Relaxed surfaces of Li2CdGeS2Se2 (Pmn21)

Miller indices refer to the conventional cell with roughly a = 7.9 Å, b = 6.8 Å, c = 6.4 Å. A slab's termination, or an adsorbate's site, needn't be the most stable one. Unless it was free, the lattice is the bulk crystal's, which may come from another functional.

A (010) slab (4 Cd, 4 Ge, 8 Li, 8 S and 8 Se atoms), relaxed in r2SCAN+rVV10:
32
Lattice="6.4045 0 0 0 7.9367 0 0 0 25.8489" pbc="T T F"
Se 0.675 1.875 6.864
Se 0.675 6.062 6.864
Li 3.12 1.996 7.423
Li 3.12 5.941 7.423
S 4.15 0 8.076
Ge 6.396 0 8.097
Cd 0.063 3.968 8.357
S 3.876 3.968 8.515
S 0.663 0 10.227
Cd 3.206 0 10.426
Ge 3.183 3.968 10.627
S 0.965 3.968 10.723
Li 0.112 1.918 11.564
Li 0.112 6.019 11.564
Se 4.007 2.111 11.8
Se 4.007 5.826 11.8
Se 0.805 1.857 14.049
Se 0.805 6.08 14.049
Li 3.314 2.051 14.285
Li 3.314 5.886 14.285
S 4.167 0 15.126
Ge 6.385 0 15.222
Cd 0.004 3.968 15.423
S 3.865 3.968 15.622
S 0.674 0 17.334
Cd 3.266 0 17.492
S 0.948 3.968 17.772
Ge 3.194 3.968 17.752
Li 6.322 1.973 18.425
Li 6.322 5.964 18.425
Se 3.877 2.093 18.985
Se 3.877 5.843 18.985

A (120) slab (8 Cd, 8 Ge, 16 Li, 16 S and 16 Se atoms), relaxed in r2SCAN+rVV10:
64
Lattice="6.4045 0 0 0 17.2878 0 0 0 27.9518" pbc="T T F"
Se 0.677 16.526 6.858
Li 3.106 17.004 7.333
S 3.795 1.978 7.362
Cd 6.153 1.413 7.885
Se 0.672 13.096 8.402
Ge 6.389 15.297 8.749
S 4.145 15.356 8.685
Li 3.12 13.264 8.952
Ge 3.206 2.873 9.315
S 0.951 2.853 9.485
Se 3.863 5.061 9.484
Li 6.333 4.995 9.681
Se 0.705 9.318 10.129
Li 3.165 9.62 10.561
Cd 0.055 11.819 10.64
S 3.872 11.893 10.738
S 0.659 16.254 10.657
Cd 3.22 16.352 10.839
Se 4.024 1.555 11.132
Li 0.15 1.31 11.163
Se 0.854 6.007 11.79
Li 3.406 5.802 11.87
S 4.186 8.063 11.977
Ge 0.005 8.182 12.06
Ge 3.19 12.769 12.665
Li 0.132 15.044 12.693
S 0.972 12.82 12.771
Se 4.009 14.952 12.947
Se 0.827 2.112 13.479
Li 3.354 2.309 13.504
Cd 0.009 4.626 13.857
S 3.873 4.598 13.955
S 0.67 9.047 13.997
Cd 3.211 9.018 14.095
Li 0.152 11.335 14.447
Se 4.029 11.532 14.473
Se 0.807 15.98 15.005
S 4.174 0.824 15.181
Ge 6.392 0.875 15.286
Li 3.334 15.887 15.259
Ge 3.207 5.462 15.892
S 0.984 5.581 15.975
Li 0.203 7.842 16.082
Se 4.056 7.637 16.162
Se 0.822 12.089 16.82
Li 3.352 12.334 16.789
Cd 0.018 14.58 17.113
S 0.67 1.751 17.214
Cd 3.257 1.825 17.312
S 3.862 14.678 17.295
Li 6.367 4.024 17.391
Se 3.907 4.326 17.823
Li 3.131 8.649 18.271
Se 0.66 8.583 18.468
S 4.154 10.791 18.466
Ge 0.004 10.771 18.637
Li 6.323 0.38 19
Ge 3.187 15.635 19.203
S 0.943 15.575 19.267
Se 3.874 0.548 19.55
Cd 2.95 12.231 20.067
S 0.593 11.666 20.59
Li 6.308 13.927 20.619
Se 3.879 14.406 21.094

A (110) slab (4 Cd, 4 Ge, 8 Li, 8 S and 8 Se atoms), relaxed in r2SCAN+rVV10:
32
Lattice="6.4045 0 0 0 10.483 0 0 0 23.658" pbc="T T F"
S 3.808 0.141 7.011
Se 0.715 7.885 7.437
Li 3.163 8.444 7.694
Cd 6.167 10.271 7.683
Se 3.865 3.743 8.065
Li 6.336 3.722 8.281
Ge 3.221 1.606 8.585
S 0.969 1.644 8.764
S 4.174 7.298 9.507
Ge 6.399 7.384 9.627
Li 3.404 5.114 10.149
Se 0.837 5.249 10.07
Se 4.05 0.902 10.709
Li 0.184 0.769 10.876
S 0.653 8.881 11.137
Cd 3.202 8.922 11.183
Cd 0 4.565 12.475
S 3.855 4.607 12.521
Li 3.386 2.236 12.782
Se 0.848 2.102 12.949
Li 0.202 8.373 13.509
Se 4.039 8.238 13.588
Ge 3.197 6.103 14.031
S 0.972 6.189 14.151
S 4.171 1.36 14.894
Ge 0.019 1.398 15.073
Li 3.134 9.765 15.377
Se 0.663 9.744 15.593
Cd 2.964 3.217 15.975
Li 6.365 5.043 15.964
Se 3.917 5.602 16.221
S 0.605 2.863 16.647

A (230) slab (12 Cd, 12 Ge, 24 Li, 24 S and 24 Se atoms), relaxed in r2SCAN+rVV10 with the first 50 atoms held:
96
Lattice="6.4045 0 0 0 27.4686 0 0 0 28.1494" pbc="T T F"
Ge 6.35 8.004 11.083
Ge 3.148 12.61 11.13
Se 0.789 19.337 11.148
Li 3.269 5.773 11.247
Se 3.991 14.786 11.195
Li 3.269 19.562 11.215
Cd 6.348 21.827 11.237
S 0.939 12.686 11.263
S 3.814 21.854 11.284
S 0.612 9.054 12.908
S 4.141 18.222 12.929
Li 0.066 25.136 12.945
Cd 3.145 9.081 12.955
Li 0.066 11.346 12.977
Se 3.991 11.572 13.044
Se 0.789 16.122 12.997
Se 0.789 2.163 13.126
Ge 6.35 18.299 13.062
Ge 3.148 22.904 13.109
Li 3.269 2.388 13.194
Cd 6.348 4.653 13.216
Li 3.269 16.067 13.226
S 0.939 22.981 13.242
Se 3.991 25.081 13.174
S 3.814 4.68 13.263
S 4.141 1.048 14.907
Li 0.066 7.962 14.924
S 0.612 19.349 14.886
Cd 3.145 19.376 14.934
Ge 6.35 1.125 15.041
Li 0.066 21.641 14.956
Se 3.991 21.866 15.023
Se 0.789 26.417 14.976
Ge 3.148 5.73 15.088
Se 0.789 12.457 15.105
S 0.939 5.807 15.221
Se 3.991 7.907 15.153
Li 3.269 12.683 15.173
Cd 6.348 14.948 15.194
S 3.814 14.975 15.242
Li 3.269 26.362 15.204
S 0.612 2.174 16.865
Cd 3.145 2.202 16.912
Li 0.066 4.467 16.934
S 4.141 11.343 16.886
Li 0.066 18.256 16.903
Se 3.991 4.692 17.002
Se 0.789 9.243 16.954
Ge 6.35 11.419 17.019
Ge 3.148 16.024 17.066
Se 0.62 26.028 6.955
S 3.721 1.363 7.136
Li 3.038 26.583 7.384
Cd 6.073 0.835 7.705
Se 0.599 22.788 8.857
S 4.084 25.082 8.894
Ge 3.132 2.449 8.995
Se 3.768 4.646 8.962
Se 0.662 8.92 9.026
Ge 6.329 25.018 8.97
Li 6.231 4.56 9.068
S 0.875 2.427 9.151
S 3.733 11.64 9.205
Li 3.111 9.372 9.348
Li 3.044 23.039 9.371
Cd 6.1 11.198 9.731
S 0.601 26.144 10.78
Se 3.952 1.323 10.936
S 4.127 7.955 10.925
Cd 3.164 26.283 10.948
Li 0.071 1.058 10.966
Se 0.773 5.819 11.018
Li 0.008 14.836 11.029
Li 3.21 9.192 17.12
Se 3.975 18.209 17.131
S 0.925 16.073 17.224
Se 0.75 22.706 17.213
Li 3.274 22.971 17.184
Cd 6.366 25.214 17.202
S 3.803 25.354 17.369
Cd 2.898 12.831 18.418
Li 6.246 0.99 18.779
Li 6.313 14.657 18.801
S 0.531 12.388 18.944
S 4.077 21.602 18.999
Se 3.864 15.109 19.123
Li 3.029 19.469 19.081
Se 0.566 19.382 19.187
Ge 6.335 21.58 19.155
Ge 3.126 26.48 19.18
Se 3.801 1.241 19.292
S 0.882 26.416 19.255
Cd 2.871 23.194 20.445
Li 6.24 24.914 20.765
S 0.518 22.666 21.014
Se 3.822 25.469 21.195

A (100) slab (4 Cd, 4 Ge, 8 Li, 8 S and 8 Se atoms), relaxed in r2SCAN+rVV10:
32
Lattice="6.4045 0 0 0 6.8484 0 0 0 30.3171" pbc="T T F"
Se 0.617 1.043 7.042
Li 3.036 1.337 7.118
S 0.597 4.415 8.846
Ge 0.036 2.252 8.881
S 4.17 2.111 9.006
Cd 2.905 4.148 9.63
Se 0.822 1.2 10.883
Li 0.183 5.579 10.913
Li 3.331 1.239 11.089
Se 4.091 5.698 11.331
Cd 6.394 2.455 13.034
S 3.839 2.459 13.123
S 0.983 4.792 13.071
Ge 3.19 4.578 13.207
Se 4.014 5.681 15.096
Se 0.812 1.168 15.222
Li 3.334 1.283 15.153
Li 0.131 5.566 15.165
Ge 6.392 2.27 17.11
S 4.186 2.056 17.246
S 0.637 4.389 17.194
Cd 3.192 4.394 17.283
Se 0.889 1.151 18.986
Li 0.128 5.61 19.228
Li 3.385 1.269 19.404
Se 4.024 5.649 19.434
Cd 6.107 2.7 20.687
S 0.968 4.738 21.311
Ge 3.238 4.596 21.436
S 3.799 2.433 21.471
Li 6.238 5.511 23.199
Se 3.819 5.806 23.275

A (010) slab (6 Cd, 6 Ge, 12 Li, 12 S and 12 Se atoms), relaxed in r2SCAN+rVV10 with the first 16 atoms held:
48
Lattice="6.4045 0 0 0 7.9367 0 0 0 32.6974" pbc="T T F"
Se 0.789 1.854 14.038
Se 0.789 6.082 14.038
Li 3.269 2.016 14.209
Li 3.269 5.921 14.209
S 4.141 0 15.027
Ge 6.35 0 15.18
S 3.814 3.968 15.412
Cd 6.348 3.968 15.358
S 0.612 0 17.285
Cd 3.145 0 17.34
Ge 3.148 3.968 17.517
S 0.939 3.968 17.671
Li 0.066 1.952 18.488
Li 0.066 5.984 18.488
Se 3.991 2.114 18.659
Se 3.991 5.823 18.659
Se 0.679 1.877 6.826
Se 0.679 6.06 6.826
Li 3.127 1.997 7.373
Li 3.127 5.94 7.373
S 4.157 0 8.022
Ge 6.402 0 8.058
Cd 0.062 3.968 8.32
S 3.873 3.968 8.472
S 0.668 0 10.19
Cd 3.214 0 10.367
Ge 3.181 3.968 10.583
S 0.963 3.968 10.689
Li 0.118 1.915 11.54
Li 0.118 6.022 11.54
Se 4.005 2.107 11.75
Se 4.005 5.829 11.75
Se 0.803 1.861 20.947
Se 0.803 6.076 20.947
Li 3.32 2.054 21.157
Li 3.32 5.883 21.157
S 4.165 0 22.009
Ge 6.383 0 22.114
Cd 0.012 3.968 22.331
S 3.87 3.968 22.508
S 0.671 0 24.225
Cd 3.264 0 24.378
Ge 3.2 3.968 24.64
S 0.955 3.968 24.675
Li 6.329 1.971 25.324
Li 6.329 5.965 25.324
Se 3.882 2.092 25.871
Se 3.882 5.845 25.871
